Relaxed point defects in Sc3TiN4 (Cmmm)

Each is one defect in a periodic cell, named by the atoms that it adds and removes. Nearby atoms may have rearranged, and its site needn't be the most stable one. Unless it was free, the lattice is the bulk crystal's, which may come from another functional.

O in place of one N atom (N35OSc27Ti9), relaxed in r2SCAN:
72
Lattice="0 8.8272 -3.1231 0 0 -9.3692 -9.3932 4.4136 0" pbc="T T T"
Sc -1.581 6.626 -10.938
N -7.901 8.824 -10.918
N -4.634 8.828 -10.931
N -1.618 8.832 -10.938
Sc -7.812 11.039 -10.938
N -3.114 2.157 -9.369
O 0 2.208 -9.37
Ti -6.262 4.41 -9.371
Sc -3.129 4.416 -9.369
Ti 0 4.537 -9.371
N 0 6.55 -9.369
N -6.28 6.569 -9.369
N -3.135 6.677 -9.369
Sc -6.264 8.831 -9.369
Ti -3.134 8.818 -9.362
Sc 0.001 8.824 -9.369
N -6.258 11.09 -9.369
Sc -4.694 2.207 -7.808
Sc -1.584 2.198 -7.789
N -7.776 4.419 -7.815
N -4.759 4.413 -7.809
N -1.493 4.411 -7.82
Sc -7.808 6.612 -7.788
Sc -4.698 6.619 -7.808
Sc -1.577 6.628 -7.797
N -7.901 8.824 -7.821
N -4.632 8.828 -7.807
N -1.628 8.826 -7.809
Sc -7.815 11.042 -7.797
N -3.121 2.158 -6.253
N 0 2.257 -6.261
N -6.273 6.572 -6.253
Ti -3.137 8.819 -6.251
Ti -6.256 4.404 -6.238
Sc -3.133 4.417 -6.244
Ti 0 4.419 -6.249
N 0 6.566 -6.246
N -3.134 6.673 -6.246
Sc -6.258 8.83 -6.244
Sc 0 8.823 -6.247
N -6.259 11.087 -6.246
Sc -4.691 2.206 -4.685
Sc -1.563 2.207 -4.684
N -7.766 4.412 -4.684
N -4.759 4.415 -4.685
N -1.502 4.413 -4.684
Sc -7.83 6.62 -4.684
Sc -4.7 6.622 -4.684
Sc -1.569 6.615 -4.688
N -7.891 8.826 -4.685
N -4.636 8.828 -4.685
N -1.62 8.832 -4.677
Sc -7.826 11.029 -4.688
N -3.121 2.159 -3.116
N 0 2.253 -3.108
Ti -6.259 4.405 -3.129
Sc -3.135 4.417 -3.125
Ti -0.001 4.42 -3.119
N -6.272 6.573 -3.116
N 0 6.576 -3.123
N -3.135 6.672 -3.123
Sc -6.26 8.83 -3.125
Ti -3.132 8.822 -3.125
Sc 0 8.772 -3.123
N -6.258 11.085 -3.123
Sc -4.697 2.208 -1.561
Sc -1.585 2.201 -1.581
N -7.773 4.418 -1.553
N -4.758 4.415 -1.56
Sc -7.81 6.615 -1.581
Sc -4.699 6.62 -1.561
N -1.492 4.411 -1.549

One interstitial He atom (HeN32Sc24Ti8), relaxed in r2SCAN with the lattice free:
65
Lattice="-6.2814 0 -6.2597 0 -8.8466 6.2597 0 -17.6932 25.0388" pbc="T T T"
Ti -6.269 -4.41 -3.111
N -6.272 -2.264 -3.132
N -4.764 -4.419 -1.568
N -6.276 -6.591 -0.01
Ti -6.269 -4.41 -0.025
Sc -4.707 -6.642 1.556
Sc -1.566 -2.21 1.556
N -3.138 -6.76 3.07
Sc -3.138 -4.377 3.057
Sc -4.699 -11.044 4.692
N -4.656 -8.844 4.692
N -1.62 -8.844 4.692
Sc -4.759 -6.677 4.692
Sc -1.517 -6.677 4.692
N -1.412 -4.387 4.692
N -6.272 -11.111 6.256
N -3.138 -11.003 6.257
Ti -3.138 -8.835 6.302
N -3.138 -6.76 6.313
N -4.76 -13.268 7.825
Sc -4.71 -11.057 7.815
N -4.648 -8.853 7.819
N -1.628 -8.853 7.819
Sc -1.569 -6.642 7.827
N -3.138 -11.021 9.383
Sc -0.011 -8.857 9.385
He -3.138 -14.335 10.951
N -4.865 -13.234 10.951
Sc -4.717 -11.065 10.951
Sc -1.559 -11.065 10.951
Sc -0.011 -8.857 12.518
Sc -3.138 -13.224 12.586
Sc -4.707 -15.488 14.087
N -1.517 -13.268 14.077
Sc -1.566 -11.057 14.087
Sc -6.266 -17.703 15.644
N -0.004 -11.111 15.647
Ti -3.138 -17.696 15.666
N -3.138 -15.544 15.652
N -0.001 -15.438 15.653
Ti -0.007 -13.257 15.668
N -4.648 -17.701 17.211
N -1.628 -17.701 17.211
Sc -4.699 -15.487 17.211
Sc -1.577 -15.487 17.211
N -1.513 -13.266 17.211
N -3.138 -19.868 18.78
Sc -6.266 -17.703 18.778
Ti -3.138 -17.696 18.756
N -3.138 -15.544 18.77
N -0.001 -15.438 18.769
N -4.76 -22.114 20.337
Sc -4.71 -19.904 20.347
N -4.648 -17.7 20.344
N -1.628 -17.7 20.344
Sc -1.569 -15.488 20.335
N -6.276 -24.284 21.913
Sc -3.138 -22.117 21.915
N -3.138 -19.85 21.906
Ti -3.138 -17.682 21.861
Sc -1.577 -19.89 23.471
Sc -3.138 -22.117 25.027
Ti -0.007 -22.103 25.014
N -0.004 -19.958 25.035
N -1.517 -22.114 26.605

One interstitial O atom (N32OSc24Ti8), relaxed in r2SCAN with the lattice free:
65
Lattice="-6.3043 0 -6.2745 0 -8.8954 6.2745 0 -17.7908 25.0982" pbc="T T T"
N -6.276 -2.252 -3.15
Ti -6.283 -4.433 -3.105
N -4.741 -4.451 -1.572
Sc -4.696 -2.211 -1.572
Ti -6.283 -4.433 -0.039
Sc -0.004 -0.008 0.001
Sc -4.73 -6.688 1.546
Sc -1.569 -2.226 1.562
N -3.15 -6.951 2.945
Sc -6.295 -8.904 3.13
N -4.663 -8.895 4.703
N -1.636 -8.895 4.703
Sc -4.721 -6.669 4.703
Sc -1.578 -6.669 4.703
N -1.202 -4.309 4.703
N -6.276 -11.148 6.281
N -3.15 -11.096 6.278
Sc -6.295 -8.904 6.275
Ti -3.15 -8.861 6.31
N -0.001 -6.624 6.265
N -3.15 -6.951 6.461
Sc -4.73 -11.121 7.836
N -4.775 -13.346 7.859
N -4.674 -8.919 7.869
N -1.625 -8.919 7.869
Sc -1.569 -6.688 7.86
N -6.298 -15.52 9.415
Sc -3.15 -13.292 9.359
N -3.15 -11.075 9.419
Ti -3.15 -8.907 9.431
O -3.15 -14.363 10.977
N -5.097 -13.205 10.977
Sc -1.541 -11.102 10.977
N -6.298 -15.52 12.539
Sc -3.15 -13.292 12.596
Sc -4.73 -15.583 14.134
N -1.524 -13.346 14.096
Sc -1.569 -11.121 14.118
N -3.15 -15.636 15.703
Sc -3.15 -13.356 15.69
Ti -0.016 -13.328 15.719
N -0.023 -11.148 15.673
Sc -4.758 -19.997 17.252
N -4.662 -17.792 17.252
N -1.637 -17.792 17.252
Sc -4.722 -15.577 17.252
Sc -1.577 -15.577 17.252
N -1.558 -13.346 17.252
N -3.15 -19.97 18.81
Ti -3.15 -17.803 18.799
N -3.15 -15.636 18.8
Ti -0.016 -13.328 18.785
N -4.775 -22.241 20.37
Sc -4.73 -20.017 20.393
N -4.674 -17.814 20.36
N -1.625 -17.814 20.36
Sc -1.569 -15.583 20.369
N -3.15 -19.991 21.951
Sc -0.004 -17.799 21.954
Sc -1.603 -20.002 23.526
Sc -3.15 -22.251 25.088
N -0.023 -20.043 25.105
N -1.524 -22.241 26.683
Ti -3.15 -26.652 28.194
N -0.001 -24.415 28.239

One interstitial Cu atom (CuN32Sc24Ti8, net moment 0.4 μB), relaxed in r2SCAN with the lattice free:
65
Lattice="-6.3352 0 -6.3296 0 -8.8506 6.3296 0 -17.7012 25.3184" pbc="T T T"
N -6.314 -2.276 -3.166
N -4.784 -4.391 -1.586
N -6.292 -6.565 0.005
Ti -6.279 -4.402 0.002
Sc -4.742 -6.619 1.569
Sc -1.549 -2.264 1.628
N -3.157 -6.729 3.143
Sc -3.157 -4.444 3.166
Sc -4.747 -11.003 4.744
N -4.91 -8.845 4.744
Cu -3.157 -8.124 4.744
Sc -1.393 -6.535 4.744
N -1.502 -4.42 4.744
N -6.314 -11.127 6.325
N -3.157 -6.729 6.346
N -3.157 -10.975 6.392
Ti -3.157 -8.989 6.794
N -4.797 -13.281 7.912
Sc -4.766 -11.115 7.958
N -4.695 -8.873 7.962
N -1.62 -8.873 7.962
N -3.157 -11.045 9.523
Sc -0.04 -8.852 9.509
Sc -4.922 -15.386 11.074
N -4.813 -13.27 11.074
Sc -4.74 -11.099 11.074
Sc -1.574 -11.099 11.074
N -3.157 -11.045 12.625
Sc -3.157 -13.294 12.652
Sc -4.742 -15.47 14.249
Sc -1.573 -15.47 14.249
N -1.518 -13.281 14.235
Sc -1.549 -11.115 14.189
Sc -6.275 -17.702 15.839
N -3.157 -15.525 15.833
N -0.023 -15.415 15.812
Ti -0.036 -13.253 15.815
N -0.001 -11.127 15.823
Ti -3.157 -17.721 15.953
N -4.685 -17.701 17.403
N -1.629 -17.701 17.403
Sc -4.702 -15.458 17.403
Sc -1.613 -15.458 17.403
N -1.53 -13.242 17.403
Ti -3.157 -17.721 18.853
Sc -6.275 -17.702 18.968
Sc -0.04 -17.702 18.968
N -3.157 -15.525 18.974
N -0.023 -15.415 18.994
Sc -4.766 -19.966 20.519
N -4.695 -17.724 20.515
N -1.62 -17.724 20.515
N -4.797 -22.132 20.565
Ti -3.157 -17.84 21.683
N -6.292 -24.266 22.142
Ti -6.279 -22.104 22.145
N -3.157 -19.826 22.085
Sc -3.157 -22.113 22.156
Sc -1.568 -19.854 23.733
N -1.405 -17.696 23.733
Sc -3.157 -22.113 25.31
Ti -0.036 -22.104 25.321
N -0.001 -19.977 25.314
Sc -1.573 -24.32 26.887
N -1.518 -22.132 26.901

One interstitial H atom (HN32Sc24Ti8, net moment 0.5 μB), relaxed in r2SCAN with the lattice free:
65
Lattice="-6.2723 0.0063 -6.2767 -6.2634 -8.8288 0 -25.0712 -17.645 0" pbc="T T T"
Ti -31.349 -22.048 -6.254
Sc -25.107 -17.645 -6.263
N -15.663 -10.961 -6.255
N -15.68 -6.694 -6.266
Ti -15.597 -8.857 -6.043
Sc -32.895 -24.247 -4.719
N -32.848 -22.063 -4.718
N -29.83 -22.065 -4.721
Sc -29.771 -19.869 -4.723
N -29.7 -17.651 -4.714
N -26.682 -17.654 -4.714
Sc -23.501 -15.436 -4.701
Sc -20.36 -15.424 -4.703
N -20.312 -13.24 -4.703
N -17.295 -13.243 -4.7
Sc -20.357 -11.058 -4.732
Sc -17.235 -11.047 -4.698
N -17.164 -8.829 -4.707
N -14.146 -8.831 -4.708
Sc -10.965 -6.614 -4.721
Sc -7.821 -2.236 -4.689
Ti -28.133 -17.68 -3.378
N -28.199 -19.784 -3.166
Ti -18.813 -13.226 -3.167
Sc -12.571 -8.822 -3.158
N -9.408 -6.7 -3.156
N -31.337 -24.22 -3.138
Sc -25.038 -17.654 -3.129
Ti -21.939 -17.659 -3.074
N -21.936 -15.493 -3.133
N -18.801 -15.392 -3.142
Sc -21.945 -13.233 -3.141
N -18.804 -11.087 -3.143
N -15.665 -10.991 -3.129
Sc -9.391 -4.418 -3.142
Ti -6.267 -4.426 -3.116
N -6.258 -2.257 -3.133
Sc -29.771 -24.26 -1.572
Sc -26.642 -19.836 -1.572
N -23.448 -17.655 -1.572
N -20.405 -17.653 -1.572
Sc -20.379 -15.427 -1.572
Sc -17.282 -15.382 -1.572
N -20.31 -13.226 -1.572
N -17.298 -13.241 -1.572
Sc -17.237 -11.055 -1.572
Sc -14.098 -11.045 -1.572
N -10.989 -8.833 -1.572
N -7.9 -8.84 -1.572
H -10.044 -8.415 -1.572
Sc -7.85 -6.662 -1.572
N -7.78 -4.428 -1.572
N -4.748 -4.413 -1.572
Sc -4.707 -2.22 -1.572
Ti -21.939 -17.659 -0.07
N -25.068 -19.916 -0.002
N -21.929 -19.82 -0.016
Sc -25.038 -17.654 -0.015
N -21.936 -15.493 -0.012
N -18.801 -15.392 -0.003
Sc -15.654 -13.247 -0.003
N -12.521 -11.086 -0.011
N -6.266 -6.575 -0.007
Ti -6.267 -4.426 -0.028
Sc -3.137 -4.416 -0.004

One interstitial C atom (CN32Sc24Ti8), relaxed in r2SCAN with the lattice free:
65
Lattice="-6.2546 0 -6.2399 0 -8.9961 6.2399 0 -17.9921 24.9595" pbc="T T T"
N -6.237 -2.332 -3.125
N -4.741 -4.525 -1.573
Sc -4.676 -2.288 -1.57
Ti -6.246 -4.492 -0.005
N -3.11 -2.353 -0.005
Sc -4.677 -6.765 1.559
Sc -1.543 -2.288 1.56
Sc -6.237 -9.004 3.115
N -3.11 -6.806 3.134
Sc -3.11 -4.507 3.126
N -4.645 -9.098 4.619
Sc -4.664 -6.763 4.681
Sc -1.555 -6.763 4.681
N -1.445 -4.448 4.651
N -6.233 -11.317 6.235
Ti -3.11 -9.204 6.235
Sc -6.217 -9.015 6.235
C -3.11 -7.404 6.235
N -0.002 -6.704 6.235
N -4.741 -13.521 7.802
Sc -4.676 -11.284 7.8
Sc -1.555 -6.763 7.789
N -4.645 -9.098 7.851
N -1.574 -9.098 7.851
Ti -3.11 -9.042 9.336
N -6.237 -15.698 9.355
Ti -6.237 -13.504 9.355
N -6.237 -11.328 9.355
N -3.11 -11.208 9.364
N -4.774 -13.444 10.891
Sc -1.526 -11.219 10.899
N -6.217 -15.7 12.475
N -3.11 -15.129 12.475
Ti -6.228 -13.488 12.475
Sc -3.11 -13.226 12.475
Sc -4.664 -15.759 14.028
N -1.445 -13.444 14.058
Sc -6.237 -18 15.594
N -3.11 -15.802 15.575
Sc -3.11 -13.503 15.583
Sc -4.693 -20.215 17.139
N -1.478 -13.521 17.147
N -4.615 -17.995 17.157
N -1.604 -17.995 17.157
Sc -4.677 -15.761 17.15
Sc -1.542 -15.761 17.15
N -6.241 -20.313 18.714
N -3.11 -20.087 18.714
Ti -3.11 -17.979 18.714
N -3.11 -15.804 18.714
N -4.774 -22.44 20.298
Sc -4.693 -20.215 20.29
Sc -1.526 -20.215 20.29
N -4.615 -17.995 20.272
N -1.604 -17.995 20.272
Sc -1.542 -15.761 20.279
N -6.237 -24.694 21.834
Ti -6.237 -22.5 21.834
N -3.11 -20.204 21.825
Ti -3.11 -18.038 21.853
N -1.574 -18.094 23.338
Sc -1.544 -20.28 23.389
Sc -3.11 -22.535 24.954
Sc -0.002 -18.011 24.954
N -1.478 -22.517 26.522
